Relaxed structures: Fm-3m Cs2PtCl6(111) on P63/mmc InSe(0001)

1 cell of Cs2PtCl6(111) on 3 of InSe(0001), with [1-10] along [1-100]; the film is strained by −2.9% and −2.9% in the plane and +1.8% along its normal. The learned potential PET-MAD placed the film on the substrate, for up to three pairs of terminations. DFT then relaxed up to 6 Å on each side of the interface, with the rest of the substrate held and the rest of the film rigid, and the same atoms of each slab alone.

The strained slab of Fm-3m Cs2PtCl6(111) alone (24 Cl, 8 Cs and 4 Pt atoms), relaxed in r2SCAN+rVV10:
36
Lattice="0 6.9726 0 -6.0385 -3.4863 0 0 0 34.56" pbc="T T F"
Cs -5.995 -1.086 6.812
Cl -3.032 0.758 6.944
Cl -5.885 2.401 6.939
Cl -3.033 4.056 6.938
Pt -3.983 2.406 8.294
Cl -4.934 0.763 9.659
Cl -2.086 2.407 9.66
Cl -4.932 4.053 9.657
Cs -1.973 -1.08 9.867
Cs -3.985 2.405 12.787
Cl -3.865 -1.082 12.929
Cl -1.026 0.557 12.93
Cl -1.025 4.253 12.931
Pt -1.973 -1.081 14.298
Cl -2.919 0.558 15.666
Cl -2.917 4.251 15.666
Cl -0.08 5.89 15.666
Cs -5.999 -1.082 15.81
Cs -1.972 -1.082 18.757
Cl -5.05 -2.72 18.901
Cl -5.051 0.557 18.9
Cl -1.852 2.404 18.899
Pt -5.998 -1.081 20.268
Cl -4.106 -1.083 21.636
Cl -0.904 0.764 21.635
Cl -0.906 4.044 21.636
Cs -3.986 2.404 21.779
Cs -5.992 -1.078 24.704
Cl -3.031 0.765 24.904
Cl -5.884 2.406 24.901
Cl -3.032 4.051 24.903
Pt -3.984 2.408 26.268
Cl -4.936 0.759 27.624
Cl -2.082 2.407 27.623
Cl -4.935 4.057 27.624
Cs -1.972 -1.079 27.748
